Relaxed crystal structures

KMg3AlSi3O10(OH)2 (P1), relaxed in r2SCAN:
{"group": "P1", "cell": {"a": 5.301, "b": 5.3, "c": 10.429, "alpha": 79.86, "beta": 84.04, "gamma": 59.99}, "sites": [["K", "1a", -0.0167, 0.0129, 0.0025], ["Mg", "1a", 0.3383, 0.8326, 0.5277], ["Mg", "1a", 0.6657, 0.1658, 0.5267], ["Mg", "1a", 0.9985, 0.5086, 0.527], ["Al", "1a", 0.6566, 0.7493, 0.7905], ["H", "1a", -0.0083, 0.1138, 0.7125], ["H", "1a", 0.0235, 0.8942, 0.3247], ["Si", "1a", 0.3425, 0.2596, 0.256], ["Si", "1a", 0.3236, 0.4142, 0.7942], ["Si", "1a", 0.6761, 0.5909, 0.2562], ["O", "1a", -0.0035, 0.1405, 0.6192], ["O", "1a", 0.0106, 0.87, 0.4178], ["O", "1a", 0.0015, 0.4773, 0.8488], ["O", "1a", 0.3355, 0.2123, 0.4113], ["O", "1a", 0.3309, 0.4662, 0.6336], ["O", "1a", 0.4021, 0.635, 0.8492], ["O", "1a", 0.507, 0.9442, 0.1979], ["O", "1a", 0.5178, 0.439, 0.1958], ["O", "1a", 0.5597, 0.0768, 0.8495], ["O", "1a", 0.6695, 0.5376, 0.4114], ["O", "1a", 0.6627, 0.8051, 0.6215], ["O", "1a", 1.0116, 0.4508, 0.1968]]}

La4MgAl2SiO12 (R-3), relaxed in r2SCAN:
{"group": "R-3", "cell": {"a": 5.381, "c": 26.35}, "sites": [["Mg", "3a", 0, 0, 0], ["Si", "3b", 0, 0, 0.5], ["Al", "6c", 0, 0, 0.249], ["La", "6c", 0, 0, 0.1219], ["La", "6c", 0, 0, 0.3728], ["O", "18f", 0.4632, -0.0133, 0.1278], ["O", "18f", 0.5356, -0.0095, 0.3786]]}

La2ScAlO6 (R-3), relaxed in r2SCAN:
{"group": "R-3", "cell": {"a": 5.574, "c": 13.451}, "sites": [["Al", "3a", 0, 0, 0], ["Sc", "3b", 0, 0, 0.5], ["La", "6c", 0, 0, 0.2483], ["O", "18f", 0.5735, 0.016, 0.2525]]}

SrLaAlHfO6 (R3), relaxed in r2SCAN:
{"group": "R3", "cell": {"a": 5.588, "c": 13.567}, "sites": [["Al", "3a", 0, 0, 0], ["Hf", "3a", 0, 0, 0.4989], ["La", "3a", 0, 0, 0.2474], ["Sr", "3a", 0, 0, 0.7501], ["O", "9b", 0.5662, 0.0132, 0.2527], ["O", "9b", 0.4472, -0.014, 0.7476]]}

La3ScAl2O9 (P-3c1), relaxed in r2SCAN:
{"group": "P-3c1", "cell": {"a": 5.5, "c": 13.387}, "sites": [["Sc", "2b", 0, 0, 0], ["Al", "4d", "1/3", "2/3", 0.1688], ["La", "2a", 0, 0, 0.25], ["La", "4d", "1/3", "2/3", 0.9132], ["O", "6f", 0.5532, 0, 0.25], ["O", "12g", 0.2306, 0.3474, 0.5884]]}

La4ScGaAl2O12 (R-3), relaxed in r2SCAN:
{"group": "R-3", "cell": {"a": 5.511, "c": 26.728}, "sites": [["Sc", "3a", 0, 0, 0], ["Ga", "3b", 0, 0, 0.5], ["Al", "6c", 0, 0, 0.2495], ["La", "6c", 0, 0, 0.1266], ["La", "6c", 0, 0, 0.3765], ["O", "18f", 0.4477, 0.0066, 0.1251], ["O", "18f", 0.5517, -0.0146, 0.3773]]}

La4Sc3AlO12 (P-1), relaxed in r2SCAN:
{"group": "P-1", "cell": {"a": 5.618, "b": 5.672, "c": 7.993, "alpha": 89.99, "beta": 89.88, "gamma": 90.04}, "sites": [["Al", "1c", 0, 0.5, 0], ["Sc", "1d", 0.5, 0, 0], ["Sc", "1g", 0, 0.5, 0.5], ["Sc", "1f", 0.5, 0, 0.5], ["La", "2i", 0.9927, 0.0373, 0.2442], ["La", "2i", 0.5079, 0.5329, 0.2438], ["O", "2i", 0.0829, 0.4799, 0.2375], ["O", "2i", 0.4133, 0.9758, 0.2486], ["O", "2i", 0.7331, 0.2895, 0.043], ["O", "2i", 0.2106, 0.2305, 0.9575], ["O", "2i", 0.6994, 0.3015, 0.4513], ["O", "2i", 0.1982, 0.1992, 0.5456]]}

La4Sc3AlO12 (P21/c), relaxed in r2SCAN:
{"group": "P2_1/n", "cell": {"a": 7.988, "b": 7.983, "c": 8.002, "beta": 90.68}, "sites": [["Al", "2a", 0, 0, 0], ["Sc", "2b", 0.5, 0, 0], ["Sc", "2c", 0.5, 0, 0.5], ["Sc", "2d", 0, 0, 0.5], ["La", "4e", 0.7661, 0.2465, 0.2257], ["La", "4e", 0.2724, 0.2516, 0.2372], ["O", "4e", 0.0319, 0.2386, 0.0532], ["O", "4e", 0.4432, 0.2501, 0.9682], ["O", "4e", 0.2501, 0.0494, 0.459], ["O", "4e", 0.762, 0.0452, 0.9623], ["O", "4e", 0.96, 0.9555, 0.2394], ["O", "4e", 0.46, 0.9541, 0.7501]]}

La4LuSc2AlO12 (P-1), relaxed in r2SCAN:
{"group": "P-1", "cell": {"a": 5.659, "b": 5.741, "c": 8.048, "alpha": 89.83, "beta": 89.84, "gamma": 90.02}, "sites": [["Al", "1c", 0, 0.5, 0], ["Sc", "1d", 0.5, 0, 0], ["Lu", "1g", 0, 0.5, 0.5], ["Sc", "1f", 0.5, 0, 0.5], ["La", "2i", 0.9918, 0.0392, 0.2403], ["La", "2i", 0.508, 0.5375, 0.2402], ["O", "2i", 0.0861, 0.4765, 0.2309], ["O", "2i", 0.4081, 0.9708, 0.2476], ["O", "2i", 0.7312, 0.2902, 0.0439], ["O", "2i", 0.2105, 0.2283, 0.9556], ["O", "2i", 0.6841, 0.3043, 0.447], ["O", "2i", 0.196, 0.1858, 0.5504]]}

La8LuSc5Al2O24 (P-1), relaxed in r2SCAN:
{"group": "P-1", "cell": {"a": 5.638, "b": 5.706, "c": 16.044, "alpha": 89.92, "beta": 89.84, "gamma": 90.04}, "sites": [["Al", "2i", 0.0003, 0.4995, 0.2476], ["Sc", "2i", 0.4978, 0.0005, 0.2487], ["Lu", "1g", 0, 0.5, 0.5], ["Sc", "1f", 0.5, 0, 0.5], ["Sc", "1c", 0, 0.5, 0], ["Sc", "1d", 0.5, 0, 0], ["La", "2i", 0.9905, 0.0378, 0.3687], ["La", "2i", 0.5082, 0.5362, 0.3688], ["La", "2i", 0.9938, 0.0389, 0.8734], ["La", "2i", 0.5078, 0.5343, 0.873], ["O", "2i", 0.0853, 0.4774, 0.3645], ["O", "2i", 0.4081, 0.9718, 0.3731], ["O", "2i", 0.684, 0.3041, 0.4727], ["O", "2i", 0.1964, 0.1859, 0.5262], ["O", "2i", 0.0835, 0.4791, 0.8696], ["O", "2i", 0.4131, 0.9749, 0.875], ["O", "2i", 0.6996, 0.3015, 0.9762], ["O", "2i", 0.1982, 0.1992, 0.0222], ["O", "2i", 0.7311, 0.2903, 0.2695], ["O", "2i", 0.2669, 0.7105, 0.2261], ["O", "2i", 0.2099, 0.2294, 0.2261], ["O", "2i", 0.7889, 0.7706, 0.2694]]}

La8LuSc5Al2O24 (P-1), relaxed in r2SCAN:
{"group": "P-1", "cell": {"a": 5.634, "b": 11.431, "c": 9.831, "alpha": 125.35, "beta": 89.99, "gamma": 89.91}, "sites": [["Al", "1a", 0, 0, 0], ["Al", "1f", 0.5, 0, 0.5], ["Lu", "1c", 0, 0.5, 0], ["Sc", "1h", 0.5, 0.5, 0.5], ["Sc", "2i", 0.4963, 0.2418, -0.0043], ["Sc", "2i", -0.0028, 0.2498, 0.4985], ["La", "2i", 0.9931, 0.9043, 0.2574], ["La", "2i", 0.9884, 0.3818, 0.2434], ["La", "2i", 0.5039, 0.1363, 0.2467], ["La", "2i", 0.5134, 0.6555, 0.2582], ["O", "2i", 0.0767, 0.1119, 0.2387], ["O", "2i", 0.1046, 0.6093, 0.2573], ["O", "2i", 0.4034, 0.3525, 0.2477], ["O", "2i", 0.4203, 0.8786, 0.2643], ["O", "2i", 0.7269, 0.9252, 0.0441], ["O", "2i", 0.6931, 0.417, 0.0508], ["O", "2i", 0.2031, 0.8453, 0.9645], ["O", "2i", 0.2049, 0.3149, 0.9384], ["O", "2i", 0.703, 0.1172, 0.4599], ["O", "2i", 0.7107, 0.6206, 0.4484], ["O", "2i", 0.2249, 0.1217, 0.5404], ["O", "2i", 0.2126, 0.6343, 0.5566]]}
